Relaxed surfaces of WN (Pm-3m)

Miller indices refer to the conventional cell with roughly a = 4.1 Å. A slab's termination, or an adsorbate's site, needn't be the most stable one. Unless it was free, the lattice is the bulk crystal's, which may come from another functional.

A (100) slab (9 N and 9 W atoms), relaxed in r2SCAN with the first 9 atoms held:
18
Lattice="4.1006 0 0 0 4.1006 0 0 0 24.9915" pbc="T T F"
N 0 0 5.738
W 2.05 0 6.196
W 0 2.05 6.196
N 2.05 0 8.106
N 0 2.05 8.106
W 2.05 2.05 8.063
N 0 0 10.221
W 2.05 0 10.221
W 0 2.05 10.221
N 2.05 0 12.212
N 0 2.05 12.212
W 2.05 2.05 12.192
N 0 0 14.236
W 2.05 0 14.386
W 0 2.05 14.386
W 2.05 2.05 16.236
N 2.05 0 16.347
N 0 2.05 16.347

A (100) slab (9 N and 9 W atoms), relaxed in r2SCAN with the first 9 atoms held:
18
Lattice="4.1006 0 0 0 4.1006 0 0 0 24.9915" pbc="T T F"
N 2.05 0 6.093
N 0 2.05 6.093
W 2.05 2.05 6.201
W 2.05 0 8.057
W 0 2.05 8.057
N 0 0 8.192
N 2.05 0 10.221
N 0 2.05 10.221
W 2.05 2.05 10.221
W 2.05 0 12.189
W 0 2.05 12.189
N 0 0 12.311
N 2.05 0 14.352
N 0 2.05 14.352
W 2.05 2.05 14.405
W 2.05 0 16.258
W 0 2.05 16.258
N 0 0 16.727

A (100) slab with H added as an adsorbate (1 H, 36 N and 36 W atoms), relaxed in r2SCAN with the first 36 atoms held:
73
Lattice="8.2012 0 0 0 8.2012 0 0 0 24.9915" pbc="T T F"
N 0 0 5.738
N 4.101 0 5.738
N 0 4.101 5.738
N 4.101 4.101 5.738
W 2.05 0 6.196
W 6.151 0 6.196
W 0 2.05 6.196
W 4.101 2.05 6.196
W 2.05 4.101 6.196
W 6.151 4.101 6.196
W 0 6.151 6.196
W 4.101 6.151 6.196
N 2.05 0 8.106
N 6.151 0 8.106
N 0 2.05 8.106
W 2.05 2.05 8.063
N 4.101 2.05 8.106
W 6.151 2.05 8.063
N 2.05 4.101 8.106
N 6.151 4.101 8.106
N 0 6.151 8.106
W 2.05 6.151 8.063
N 4.101 6.151 8.106
W 6.151 6.151 8.063
N 0 0 10.221
W 2.05 0 10.221
N 4.101 0 10.221
W 6.151 0 10.221
W 0 2.05 10.221
W 4.101 2.05 10.221
N 0 4.101 10.221
W 2.05 4.101 10.221
N 4.101 4.101 10.221
W 6.151 4.101 10.221
W 0 6.151 10.221
W 4.101 6.151 10.221
N 2.051 0 12.216
N 6.15 0 12.215
W 6.155 2.048 12.193
N 0.004 2.053 12.217
W 2.052 2.052 12.194
N 4.102 2.054 12.221
N 2.043 4.101 12.227
N 6.15 4.101 12.217
N 0.004 6.149 12.217
W 2.052 6.149 12.194
N 4.102 6.147 12.221
W 6.155 6.154 12.193
N 0.003 0 14.237
N 4.102 0 14.236
W 2.058 0 14.326
N 0.01 4.101 14.254
W 2.054 4.101 14.311
N 4.084 4.101 14.263
W 6.154 0 14.4
W 0 2.042 14.379
W 4.091 2.054 14.381
W 6.166 4.101 14.375
W 4.091 6.147 14.381
W 0 6.159 14.379
W 2.111 1.961 16.229
W 6.183 2.053 16.236
W 6.183 6.148 16.236
W 2.111 6.24 16.229
N 0.009 2.04 16.343
N 6.159 4.101 16.347
N 0.009 6.161 16.343
N 2.051 0 16.358
N 6.149 0 16.354
N 4.091 2.057 16.362
N 1.921 4.101 16.426
N 4.091 6.144 16.362
H 0.938 4.101 16.715

A (100) slab with H added as an adsorbate (1 H, 36 N and 36 W atoms), relaxed in r2SCAN with the first 36 atoms held:
73
Lattice="8.2012 0 0 0 8.2012 0 0 0 24.9915" pbc="T T F"
N 0 0 5.738
N 4.101 0 5.738
N 0 4.101 5.738
N 4.101 4.101 5.738
W 2.05 0 6.196
W 6.151 0 6.196
W 0 2.05 6.196
W 4.101 2.05 6.196
W 2.05 4.101 6.196
W 6.151 4.101 6.196
W 0 6.151 6.196
W 4.101 6.151 6.196
N 2.05 0 8.106
N 6.151 0 8.106
N 0 2.05 8.106
W 2.05 2.05 8.063
N 4.101 2.05 8.106
W 6.151 2.05 8.063
N 2.05 4.101 8.106
N 6.151 4.101 8.106
N 0 6.151 8.106
W 2.05 6.151 8.063
N 4.101 6.151 8.106
W 6.151 6.151 8.063
N 0 0 10.221
W 2.05 0 10.221
N 4.101 0 10.221
W 6.151 0 10.221
W 0 2.05 10.221
W 4.101 2.05 10.221
N 0 4.101 10.221
W 2.05 4.101 10.221
N 4.101 4.101 10.221
W 6.151 4.101 10.221
W 0 6.151 10.221
W 4.101 6.151 10.221
N 2.046 0.001 12.213
N 6.155 0.001 12.213
N 0 2.05 12.247
W 2.038 2.05 12.187
N 4.101 2.05 12.212
W 6.163 2.05 12.187
N 2.046 4.1 12.213
N 6.155 4.1 12.213
N 0 6.151 12.215
W 2.053 6.151 12.191
N 4.101 6.151 12.211
W 6.148 6.151 12.191
N 4.101 0 14.225
N 4.101 4.101 14.225
N 0 0.006 14.251
W 4.101 2.05 14.312
N 0 4.095 14.251
W 0 2.05 14.376
W 2.048 4.11 14.374
W 6.153 4.11 14.374
W 0 6.151 14.376
W 4.101 6.151 14.388
W 2.048 8.192 14.374
W 6.153 8.192 14.374
W 2.158 2.05 16.193
W 6.043 2.05 16.193
W 2.046 6.151 16.231
W 6.155 6.151 16.231
N 2.063 0.011 16.34
N 6.138 0.011 16.34
N 4.101 2.05 16.343
N 2.063 4.09 16.34
N 6.138 4.09 16.34
N 4.101 6.151 16.344
N 0 2.05 16.389
N 0 6.151 16.351
H 0 2.05 17.406
